Relaxed structures from a DFT study of interstitial H near the interface of amorphous Al2O3 on amorphous InGa3Zn2O8

They can include metastable forms and reference structures, such as a clean host or a free molecule. Learned potentials proposed many of the starting structures, and made any amorphous part.

A periodic cell (Al52Ga30HIn10O158Zn20, charge +1), relaxed in r2SCAN:
271
Lattice="11 0 0 0 11 0 0 0 25.3497" pbc="T T T"
Ga 8.328 3.919 0.155
O 7.795 9.334 0.226
In 2.562 3.89 0.345
O 0.258 9.859 0.27
Zn 7.068 0.146 0.502
Zn 3.582 0.667 0.673
O 5.595 7.149 0.733
Ga 9.533 9.104 0.943
Ga 5.538 5.222 0.98
Ga 3.392 7.305 1.011
O 5.768 3.174 1.187
O 8.888 5.344 1.235
O 3.671 5.433 1.156
O 1.476 7.686 1.201
In 10.921 6.167 1.264
H 8.868 1.882 1.481
O 9.131 2.812 1.536
O 2.899 2.295 1.676
O 3.268 10.101 1.724
O 0.306 0.903 1.754
Zn 0.256 2.78 1.75
Zn 1.42 9.674 1.897
O 8.959 10.557 2.139
O 6.179 0.344 2.206
O 9.828 7.772 2.328
O 0.581 4.477 2.446
Ga 6.034 2.108 2.627
O 5.998 5.508 2.812
Zn 8.246 6.376 2.817
O 3.899 7.803 2.767
O 7.238 8 3.084
Ga 10.262 0.308 3.228
Zn 8.89 3.661 3.33
Ga 5.597 7.303 3.322
Ga 3.846 9.863 3.443
Ga 2.844 2.024 3.484
In 7.288 10.02 3.456
O 0.382 9.795 3.611
O 7.405 2.449 3.788
O 4.664 2.551 3.871
Zn 4.777 4.599 3.949
O 0.948 6.721 3.905
Ga 10.684 8.044 3.967
O 2.87 0.349 4.128
Ga 1.245 4.825 4.131
O 10.03 1.905 4.236
O 8.746 5.241 4.333
Zn 2.791 7.139 4.351
O 5.422 9.728 4.372
O 1.76 2.958 4.586
O 3.097 5.213 4.7
O 8.721 10.714 4.88
O 2.959 8.923 5.031
Zn 1.613 10.345 5.137
Ga 8.296 1.546 5.173
O 5.136 7.206 5.151
Ga 5.425 2.44 5.609
O 5.915 4.226 5.63
O 9.999 7.989 5.638
Zn 10.704 2.884 5.9
O 0.511 4.685 5.871
O 6.62 1.115 5.996
Ga 4.625 8.848 5.974
In 7.812 4.983 6.239
Zn 4.796 5.862 6.422
O 8.745 2.844 6.486
In 2.419 3.872 6.577
Zn 10.741 6.336 6.617
In 9.147 9.597 6.689
O 0.533 10.29 6.675
O 4.003 2.425 6.763
O 4.535 10.453 6.972
O 7.1 9.183 7.162
Ga 6.312 10.824 7.348
O 1.366 7.052 7.438
O 0.957 2.431 7.452
O 9.203 5.713 7.509
O 6.319 6.019 7.635
Zn 1.505 0.554 7.79
O 3.649 5.092 7.76
O 4.229 8.053 7.785
Ga 0.861 8.733 7.757
O 8.875 0.259 8.077
Ga 4.449 1.928 8.478
In 8.066 2.223 8.5
O 10.127 8.832 8.465
O 6.148 1.192 8.641
Zn 2.897 6.71 8.716
Ga 3.873 9.8 8.669
In 6.202 7.837 8.762
O 3.171 0.734 8.912
Ga 5.465 4.841 8.95
O 2.028 9.569 8.853
O 7.142 4.008 9.062
Ga 0.388 2.732 9.229
Zn 8.788 5.135 9.285
O 9.67 3.228 9.541
O 5.521 9.729 9.591
O 0.265 0.87 9.717
O 4.525 3.305 9.677
O 1.634 3.959 9.811
Ga 9.602 10.935 9.791
Ga 9.523 7.908 9.927
O 4.872 6.313 9.957
O 7.797 7.321 9.968
Zn 1.926 0.048 10.378
O 10.075 6.234 10.394
Zn 6.322 0.246 10.549
O 8.218 1.016 10.55
O 2.101 6.94 10.598
Ga 3.095 3.353 10.828
O 9.814 9.48 10.986
In 0.765 5.398 11.193
O 3.03 9.792 11.282
O 2.464 1.752 11.503
In 9.174 2.596 11.68
Zn 7.878 6.315 11.737
Ga 4.468 6.367 11.764
Ga 2.215 8.293 11.881
O 5.332 1.029 12.029
O 0.02 3.533 12.05
O 3.543 4.685 12.038
O 8.217 4.458 12.125
O 6.11 6.899 12.406
Zn 3.699 0.156 12.504
O 10.302 1.048 12.802
Ga 1.079 1.542 12.771
Ga 9.879 9.117 12.844
O 3.517 7.477 12.959
O 8.531 7.841 12.959
O 0.656 8.34 12.986
O 0.683 5.651 13.297
Ga 6.197 1.866 13.383
O 1.986 0.044 13.466
Ga 6.769 8.243 13.529
O 8.043 2.109 13.607
O 6 3.677 13.652
Al 0.165 4.064 13.822
Zn 4.12 4.129 13.761
Al 7.84 4.093 13.816
O 6.588 10.039 13.754
O 1.378 2.787 14.035
Al 0.738 7.076 14.273
O 9.736 10.024 14.438
Ga 9.464 0.939 14.572
O 9.554 4.021 14.58
O 7.522 5.607 14.781
Al 3.776 7.509 14.795
O 4.228 5.71 14.999
O 5.535 1.362 15.095
O 5.793 7.619 15.078
O 3.413 9.309 15.075
Al 2.044 10.474 15.11
O 2.129 6.828 15.271
O 10.37 7.287 15.329
Al 6.502 10.846 15.291
O 3.329 3.435 15.504
Al 5.901 5.794 15.608
Al 8.808 6.497 15.71
Al 1.526 2.511 15.808
Al 2.569 5.144 15.849
O 8.091 0.376 15.897
O 10.58 1.902 15.878
O 0.864 4.297 15.888
Al 9.991 8.999 15.947
O 2.347 0.948 16.026
O 0.73 9.657 16.022
Al 4.838 2.7 16.148
O 8.303 8.217 16.075
Al 9.875 3.571 16.365
O 5.869 4.129 16.462
O 5.786 9.814 16.503
Al 6.63 8.219 16.721
Al 4.12 9.368 16.717
O 8.171 2.878 16.946
O 9.058 5.191 16.922
O 4.132 7.658 17.017
O 6.744 6.377 17.168
Al 7.387 4.428 17.345
Al 8.058 1.215 17.459
O 4.409 1.952 17.648
O 2.675 5.308 17.599
O 2.982 10.203 17.652
O 1.647 2.566 17.759
Al 1.228 9.63 17.751
Al 2.785 1.032 17.896
Al 2.96 6.982 18.141
O 10.276 9.12 18.081
O 10.423 3.477 18.182
O 1.499 7.967 18.229
O 6.632 0.624 18.324
Al 1.286 4.342 18.31
O 6.94 8.552 18.449
O 9.452 0.815 18.476
Al 0.02 1.804 18.51
O 0.993 0.214 18.57
O 0.222 5.742 18.573
Al 9.566 5.068 18.929
Al 7.346 6.85 18.913
Al 10.851 7.446 18.934
O 7.604 4.789 19.071
O 9.092 6.876 19.076
Al 5.237 1.564 19.197
Al 9.539 10.239 19.326
Al 6.475 10.076 19.362
O 3.507 0.947 19.658
O 4.832 9.358 19.669
O 3.557 6.8 19.778
O 6.063 2.925 20.113
O 1.965 4.245 20.056
O 6.07 6.462 20.096
O 0.552 1.893 20.237
O 8.048 10.057 20.226
Al 1.057 0.147 20.462
Al 6.254 4.713 20.491
O 5.833 0.477 20.629
Al 4.996 7.835 20.649
O 2.187 9.747 20.587
O 9.889 4.697 20.656
O 0.279 7.501 20.663
Al 3.856 10.477 20.651
Al 3.027 5.488 20.807
O 10.52 10.306 20.76
Al 1.377 3.034 21.227
O 4.462 4.595 21.375
Al 6.679 1.843 21.452
Al 0.129 5.836 21.511
Al 1.812 8.145 21.524
O 6.314 8.585 21.675
O 1.883 6.233 21.923
O 3.663 8.192 21.89
Al 7.699 9.55 21.888
O 8.348 2.327 21.989
O 7.28 4.86 22.014
Al 8.982 4.216 22.131
O 2.758 2.431 22.231
O 1.073 0.387 22.27
O 0.484 3.953 22.406
O 3.987 10.93 22.465
Al 4.218 3.355 22.61
Al 10.705 10.15 22.577
O 9.86 6.022 22.748
O 9.181 9.032 22.72
O 5.714 2.429 22.831
O 7.206 0.057 22.895
Al 2.546 0.809 23.026
O 0.889 8.804 23.039
Al 6.63 5.747 23.408
O 5.061 6.376 23.445
Al 8.519 1.325 23.474
Al 9.312 7.449 23.543
Al 4.25 7.887 23.491
Al 5.452 10.753 23.458
O 10.024 0.452 23.881
O 9.327 3.773 23.942
O 7.646 7.065 24.042
Al 0.092 3.928 24.083
O 5.412 9.124 24.171
O 4.108 3.429 24.382
O 2.924 7.973 24.648
O 2.162 0.528 24.691
Al 5.775 2.609 24.737
O 6.656 4.55 24.792
Al 1.094 8.353 24.786
O 5.245 0.805 24.908
O 7.595 1.93 24.896
O 0.947 5.123 25.049
O 10.298 7.667 25.007
Al 6.613 8.134 25.044
O 0.574 2.552 25.085
Al 0.43 0.7 25.211

A periodic cell (Al52Ga30HIn10O158Zn20, charge +1), relaxed in r2SCAN:
271
Lattice="11 0 0 0 11 0 0 0 25.3497" pbc="T T T"
Ga 8.384 4.367 0.239
O 7.814 9.255 0.228
O 0.288 9.9 0.311
H 8.238 2.1 0.412
In 2.451 3.856 0.458
Zn 7.043 10.993 0.607
Zn 3.588 0.64 0.678
O 5.564 7.129 0.735
Ga 5.464 5.193 0.997
Ga 3.43 7.325 1.009
Ga 9.554 9.105 0.969
O 5.734 3.125 1.195
O 3.616 5.434 1.164
O 1.527 7.744 1.208
O 8.963 5.719 1.26
In 0.043 6.237 1.328
O 8.85 3.006 1.435
O 2.965 2.244 1.681
Zn 10.82 2.854 1.701
O 3.285 10.071 1.72
O 0.244 0.989 1.765
Zn 1.43 9.701 1.934
O 8.906 10.522 2.163
O 6.097 0.269 2.251
O 0.714 4.427 2.339
O 9.897 7.863 2.388
Ga 5.953 2.044 2.629
O 5.959 5.457 2.813
O 3.922 7.796 2.783
Zn 8.383 6.506 2.961
O 7.217 8 3.129
Ga 10.213 0.344 3.191
Zn 8.609 3.656 3.256
Ga 5.602 7.242 3.345
Ga 3.862 9.836 3.445
Ga 2.785 1.991 3.47
In 7.268 10.01 3.534
O 0.391 9.868 3.631
O 0.939 6.697 3.823
O 7.269 2.385 3.858
O 4.606 2.529 3.884
Zn 4.746 4.555 3.957
Ga 10.761 8.107 4.009
O 2.885 0.322 4.126
Ga 1.23 4.781 4.088
O 9.945 1.921 4.207
O 8.693 5.188 4.339
Zn 2.788 7.103 4.336
O 5.402 9.719 4.437
O 1.705 2.913 4.588
O 3.062 5.175 4.686
O 8.706 10.702 4.929
O 2.924 8.889 5.034
Ga 8.275 1.533 5.201
O 5.102 7.174 5.163
Zn 1.628 10.368 5.162
Ga 5.419 2.41 5.597
O 5.893 4.206 5.644
O 10.033 7.995 5.654
Zn 10.682 2.89 5.847
O 0.49 4.691 5.828
Ga 4.58 8.821 5.993
O 6.61 1.097 6.053
In 7.794 4.949 6.267
Zn 4.79 5.829 6.434
O 8.732 2.837 6.503
In 2.401 3.861 6.558
Zn 10.738 6.321 6.628
In 9.143 9.588 6.72
O 0.549 10.292 6.698
O 3.989 2.411 6.757
O 4.506 10.43 6.998
O 7.1 9.169 7.195
O 0.929 2.445 7.442
O 1.363 7.042 7.436
Ga 6.283 10.796 7.379
O 9.194 5.709 7.512
O 6.311 6.004 7.647
Zn 1.498 0.576 7.788
O 3.626 5.074 7.76
O 4.217 8.033 7.802
Ga 0.867 8.726 7.765
O 8.88 0.252 8.105
Ga 4.433 1.918 8.471
In 8.051 2.207 8.512
O 10.132 8.811 8.468
O 6.128 1.176 8.669
Zn 2.884 6.693 8.716
Ga 3.855 9.78 8.696
In 6.196 7.824 8.772
O 3.146 0.731 8.911
O 2.02 9.534 8.896
Ga 5.463 4.827 8.96
O 7.142 3.999 9.067
Ga 0.378 2.742 9.221
Zn 8.789 5.131 9.292
O 9.662 3.227 9.552
O 5.513 9.718 9.604
O 0.261 0.882 9.732
O 4.519 3.297 9.673
O 1.624 3.965 9.813
Ga 9.598 10.95 9.819
Ga 9.521 7.909 9.934
O 4.877 6.301 9.964
O 7.796 7.321 9.977
Zn 1.914 0.044 10.381
O 10.075 6.234 10.401
Zn 6.311 0.245 10.559
O 8.21 1.023 10.571
O 2.11 6.936 10.607
Ga 3.09 3.36 10.823
O 9.814 9.483 10.992
In 0.765 5.402 11.201
O 3.037 9.803 11.29
O 2.465 1.76 11.499
In 9.175 2.611 11.685
Zn 7.875 6.322 11.742
Ga 4.466 6.371 11.766
Ga 2.217 8.302 11.876
O 5.331 1.045 12.037
O 3.542 4.688 12.039
O 0.027 3.54 12.066
O 8.217 4.468 12.13
O 6.108 6.911 12.41
Zn 3.693 0.183 12.498
O 10.301 1.062 12.807
Ga 1.075 1.567 12.761
Ga 9.882 9.126 12.851
O 3.516 7.485 12.959
O 8.536 7.848 12.97
O 0.661 8.355 12.988
O 0.686 5.669 13.302
Ga 6.199 1.884 13.385
O 1.983 0.065 13.458
Ga 6.771 8.258 13.526
O 8.045 2.125 13.616
O 6.002 3.694 13.66
Al 0.182 4.081 13.841
Zn 4.118 4.139 13.762
Al 7.846 4.103 13.821
O 6.599 10.054 13.752
O 1.394 2.795 14.035
Al 0.746 7.095 14.277
O 9.736 10.041 14.441
Ga 9.471 0.956 14.575
O 9.56 4.031 14.582
O 7.53 5.621 14.784
Al 3.781 7.523 14.789
O 4.231 5.724 15
O 5.543 1.379 15.1
O 5.797 7.634 15.076
O 3.422 9.325 15.072
Al 2.058 10.498 15.096
O 2.136 6.847 15.278
O 10.381 7.312 15.338
Al 6.512 10.864 15.287
O 3.337 3.452 15.512
Al 5.906 5.81 15.603
Al 8.815 6.523 15.703
Al 1.546 2.528 15.805
O 8.097 0.398 15.902
O 10.593 1.917 15.892
O 0.867 4.317 15.86
Al 2.572 5.16 15.853
O 2.371 0.965 16.025
Al 9.998 9.027 15.952
O 0.746 9.684 16.007
O 8.307 8.237 16.073
Al 4.849 2.719 16.151
Al 9.888 3.591 16.362
O 5.878 4.148 16.461
O 5.798 9.835 16.501
Al 6.634 8.236 16.717
Al 4.133 9.385 16.709
O 9.075 5.216 16.919
O 8.184 2.902 16.953
O 4.147 7.677 17.024
O 6.751 6.394 17.165
Al 7.396 4.454 17.338
Al 8.062 1.238 17.461
O 2.673 5.318 17.606
O 4.43 1.984 17.661
O 1.662 2.589 17.749
Al 1.26 9.664 17.726
O 3.013 10.23 17.657
Al 2.808 1.06 17.897
O 10.279 9.157 18.049
Al 2.967 6.996 18.136
O 10.446 3.51 18.178
O 1.513 7.997 18.192
O 6.641 0.648 18.34
Al 1.292 4.353 18.34
O 6.933 8.57 18.447
O 9.458 0.836 18.471
Al 0.03 1.819 18.482
O 1.012 0.233 18.551
O 0.247 5.782 18.59
Al 9.576 5.109 18.895
Al 7.351 6.87 18.906
Al 10.857 7.501 18.873
O 9.103 6.918 19.037
O 7.622 4.818 19.063
Al 5.256 1.599 19.217
Al 9.546 10.262 19.322
Al 6.482 10.096 19.362
O 3.522 0.983 19.666
O 4.847 9.383 19.697
O 3.554 6.804 19.777
O 6.086 2.955 20.146
O 1.942 4.229 20.085
O 6.086 6.477 20.104
O 0.548 1.901 20.204
O 8.055 10.059 20.225
Al 1.075 0.17 20.443
Al 6.306 4.734 20.508
O 9.9 4.792 20.625
O 0.273 7.641 20.605
O 2.219 9.775 20.58
O 5.843 0.516 20.656
Al 4.999 7.842 20.654
Al 3.88 10.523 20.662
Al 3.009 5.485 20.802
O 10.532 10.339 20.75
Al 1.294 3.036 21.259
O 4.453 4.621 21.402
Al 0.05 6.024 21.391
Al 6.682 1.887 21.5
Al 1.829 8.191 21.509
O 6.311 8.585 21.695
O 1.801 6.229 21.862
O 3.659 8.166 21.897
Al 7.707 9.538 21.884
O 7.351 4.842 22.015
O 8.37 2.308 22.059
O 1.101 0.413 22.243
Al 9.125 4.201 22.161
O 2.713 2.505 22.273
O 0.184 3.716 22.423
O 3.993 10.963 22.483
Al 10.737 10.169 22.564
Al 4.191 3.408 22.66
O 9.916 6.089 22.732
O 9.197 9.042 22.712
O 7.207 0.036 22.905
O 5.718 2.483 22.892
Al 2.545 0.857 23.036
O 0.919 8.834 23.032
Al 6.665 5.717 23.395
O 5.108 6.379 23.439
Al 8.552 1.213 23.46
Al 4.269 7.874 23.492
Al 5.456 10.736 23.477
Al 9.342 7.479 23.573
O 10.074 0.421 23.87
O 9.258 3.922 24.04
Al 0.038 3.946 24.123
O 7.683 7.023 24.054
O 5.428 9.108 24.187
O 4.054 3.451 24.435
O 2.94 7.974 24.636
O 2.156 0.574 24.698
Al 5.683 2.615 24.785
O 6.646 4.57 24.847
Al 1.122 8.399 24.79
O 5.259 0.798 24.917
O 7.693 1.686 24.991
O 0.936 5.153 25.021
O 10.343 7.723 25.015
Al 6.619 8.078 25.045
O 0.518 2.58 25.125
Al 0.436 0.733 25.256

A periodic cell (Al52Ga30HIn10O158Zn20, charge -1), relaxed in r2SCAN:
271
Lattice="11 0 0 0 11 0 0 0 25.3497" pbc="T T T"
O 7.869 9.366 0.249
In 2.466 3.929 0.286
O 0.286 9.978 0.265
Ga 8.464 4.296 0.432
Zn 7.538 0.321 0.632
Zn 3.586 0.81 0.692
Ga 5.546 5.173 0.938
O 5.861 7.136 0.899
Ga 3.243 7.29 1.017
Ga 9.588 9.166 0.975
O 5.771 3.179 1.14
O 3.689 5.484 1.073
O 1.438 7.8 1.23
In 10.894 6.239 1.312
O 8.896 2.96 1.621
Zn 10.857 2.98 1.64
O 0.323 1.097 1.702
O 2.943 2.411 1.659
O 3.283 10.228 1.734
O 8.839 5.606 1.756
Zn 1.439 9.849 1.864
O 8.975 10.633 2.142
O 6.296 0.437 2.165
O 0.668 4.55 2.403
O 9.913 7.95 2.433
Ga 6.093 2.184 2.609
O 3.92 7.869 2.667
O 5.97 5.426 2.803
Ga 5.648 7.269 2.973
Ga 10.294 0.48 3.119
Zn 8.581 3.973 3.259
Zn 8.451 6.708 3.294
O 7.212 8.114 3.273
Ga 2.82 2.132 3.439
Ga 3.842 9.986 3.445
In 7.261 10.129 3.489
O 0.427 9.982 3.602
O 4.664 2.599 3.848
O 7.3 2.583 3.948
O 1.034 6.814 3.928
Zn 4.761 4.642 3.983
Ga 10.865 8.218 4.001
O 2.874 0.474 4.134
Ga 1.244 4.894 4.114
O 10.039 1.886 4.3
Zn 2.923 7.183 4.306
O 5.388 9.938 4.421
O 1.735 3.01 4.594
O 8.741 5.321 4.596
O 3.086 5.23 4.728
O 5.031 7.269 5.01
O 2.93 9.016 4.972
O 8.62 10.756 4.964
Zn 1.628 10.492 5.141
Ga 8.332 1.622 5.185
Ga 5.459 2.504 5.562
O 10.088 8.082 5.644
O 5.871 4.301 5.706
Zn 10.73 2.949 5.837
O 0.519 4.751 5.867
Ga 4.61 8.899 5.898
O 6.661 1.237 6.116
In 7.775 4.978 6.424
Zn 4.793 5.993 6.381
O 8.795 2.89 6.537
In 2.448 3.911 6.533
Zn 10.704 6.364 6.591
O 4.016 2.44 6.741
In 9.123 9.628 6.69
O 0.578 10.343 6.699
O 4.517 10.472 6.979
O 7.088 9.216 7.214
Ga 6.293 10.857 7.307
O 0.959 2.489 7.454
O 1.326 7.07 7.482
O 9.198 5.847 7.617
O 6.284 6.111 7.642
O 3.671 5.133 7.748
O 4.21 8.066 7.742
Ga 0.857 8.77 7.745
Zn 1.534 0.632 7.752
O 8.893 0.274 8.091
Ga 4.444 1.927 8.447
In 8.035 2.196 8.47
O 10.123 8.884 8.482
Ga 3.856 9.788 8.644
O 6.118 1.149 8.696
Zn 2.872 6.741 8.706
In 6.177 7.875 8.788
O 3.145 0.748 8.9
O 7.107 4.028 8.876
Ga 5.391 4.868 8.876
O 2.032 9.527 8.899
Ga 0.358 2.736 9.216
Zn 8.802 5.093 9.317
O 9.633 3.218 9.556
O 0.248 0.884 9.741
O 4.508 3.306 9.659
O 5.437 9.693 9.664
O 1.607 3.947 9.838
Ga 9.602 10.915 9.794
Ga 9.506 7.895 9.894
O 4.848 6.315 9.962
O 7.766 7.381 10.013
Zn 1.907 0.018 10.354
O 10.018 6.235 10.479
Zn 6.292 0.221 10.552
O 8.202 0.984 10.566
O 2.077 6.916 10.618
Ga 3.085 3.328 10.82
O 9.813 9.457 10.995
In 0.739 5.38 11.205
O 2.98 9.784 11.327
O 2.462 1.727 11.513
In 9.162 2.554 11.686
Zn 7.89 6.3 11.73
Ga 4.46 6.34 11.767
Ga 2.2 8.265 11.898
O 3.543 4.652 12.041
O 5.316 0.993 12.057
O 10.989 3.513 12.066
O 8.17 4.413 12.109
O 6.106 6.849 12.424
Zn 3.669 0.139 12.52
O 10.29 1.013 12.808
Ga 1.067 1.506 12.769
Ga 9.864 9.081 12.84
O 3.512 7.447 12.972
O 8.523 7.801 12.99
O 0.641 8.309 13.007
O 0.672 5.62 13.305
Ga 6.186 1.815 13.41
O 1.961 0.02 13.497
Ga 6.756 8.195 13.545
O 8.03 2.067 13.62
O 5.984 3.627 13.677
Al 0.157 4.033 13.842
Zn 4.102 4.084 13.762
Al 7.821 4.056 13.81
O 6.574 9.99 13.784
O 1.375 2.752 14.027
Al 0.719 7.042 14.282
O 9.714 9.986 14.437
Ga 9.447 0.9 14.575
O 9.531 3.996 14.573
O 7.499 5.563 14.784
Al 3.764 7.471 14.816
O 4.21 5.664 15.003
O 5.523 1.312 15.12
O 5.782 7.566 15.094
O 3.395 9.274 15.088
Al 2.019 10.433 15.134
O 2.112 6.791 15.272
O 10.351 7.246 15.337
Al 6.489 10.795 15.322
O 3.312 3.392 15.507
Al 5.883 5.736 15.621
Al 8.79 6.448 15.714
Al 1.496 2.474 15.805
O 0.837 4.266 15.845
Al 2.545 5.102 15.84
O 8.084 0.323 15.915
O 10.562 1.876 15.856
Al 9.963 8.96 15.943
O 2.309 0.914 16.038
O 0.693 9.619 16.041
O 8.284 8.17 16.081
Al 4.811 2.65 16.165
Al 9.85 3.532 16.365
O 5.847 4.074 16.483
O 5.765 9.755 16.523
Al 6.614 8.158 16.734
Al 4.094 9.322 16.739
O 8.157 2.829 16.923
O 9.044 5.146 16.92
O 4.098 7.605 16.997
O 6.737 6.311 17.177
Al 7.377 4.372 17.36
Al 8.04 1.175 17.476
O 2.648 5.272 17.583
O 2.932 10.154 17.641
O 4.359 1.89 17.65
O 1.614 2.547 17.754
Al 1.178 9.589 17.779
Al 2.728 0.984 17.907
Al 2.93 6.943 18.137
O 10.259 9.093 18.131
O 10.393 3.443 18.192
O 1.466 7.921 18.235
O 6.608 0.58 18.314
Al 1.294 4.311 18.347
O 9.443 0.8 18.487
O 6.931 8.48 18.453
O 0.973 0.198 18.575
Al 0.004 1.789 18.556
O 0.212 5.697 18.596
Al 7.326 6.784 18.937
Al 9.561 5.02 18.952
Al 10.829 7.402 18.984
O 7.622 4.673 19.089
O 9.071 6.811 19.089
Al 5.175 1.51 19.2
Al 6.439 10.003 19.347
Al 9.525 10.236 19.367
O 4.79 9.259 19.614
O 3.404 0.889 19.661
O 3.551 6.76 19.751
O 2.014 4.22 20.043
O 6.015 6.33 20.033
O 5.978 2.808 20.158
O 8.014 10.051 20.218
O 0.572 1.905 20.264
Al 1.111 0.138 20.471
O 5.667 0.339 20.544
Al 6.174 4.597 20.508
Al 4.997 7.755 20.614
O 2.192 9.687 20.589
O 9.887 4.664 20.701
O 0.248 7.453 20.705
Al 3.884 10.418 20.663
Al 3.037 5.479 20.816
O 10.538 10.333 20.769
Al 1.448 3.028 21.261
O 4.459 4.599 21.41
Al 6.579 1.541 21.548
Al 0.194 5.773 21.601
Al 1.815 8.133 21.553
O 6.395 8.403 21.559
O 8.264 2.099 21.739
Al 8.802 3.86 21.833
O 1.948 6.295 21.91
O 3.723 8.147 21.901
Al 7.65 9.514 21.891
O 7.265 4.793 21.981
O 2.839 2.394 22.209
O 1.128 0.381 22.26
O 0.744 4.102 22.415
O 3.978 10.85 22.504
Al 10.703 10.204 22.594
Al 4.245 3.364 22.662
O 9.181 9.064 22.718
O 6.961 10.983 22.716
O 5.726 2.43 22.839
Al 2.589 0.812 23.038
O 10.135 6.031 22.986
O 0.876 8.827 23.055
O 9.424 3.399 23.423
Al 6.733 5.73 23.42
Al 8.8 1.722 23.477
Al 4.287 7.823 23.516
O 5.144 6.332 23.57
Al 9.405 7.491 23.563
Al 5.41 10.695 23.578
O 10.084 0.532 23.849
Al 10.932 4.262 23.991
O 7.727 7.089 24.006
O 5.459 9.036 24.195
O 4.148 3.487 24.412
O 2.928 7.992 24.648
O 2.146 0.701 24.701
Al 5.835 2.519 24.736
O 7.594 1.822 24.766
Al 1.088 8.419 24.808
O 5.156 0.822 24.906
O 6.84 4.618 24.857
O 0.478 2.783 25.045
H 9.67 4.974 25.047
O 1 5.319 25.037
O 10.296 7.764 25.079
Al 6.721 8.135 25.085
Al 0.43 0.892 25.189
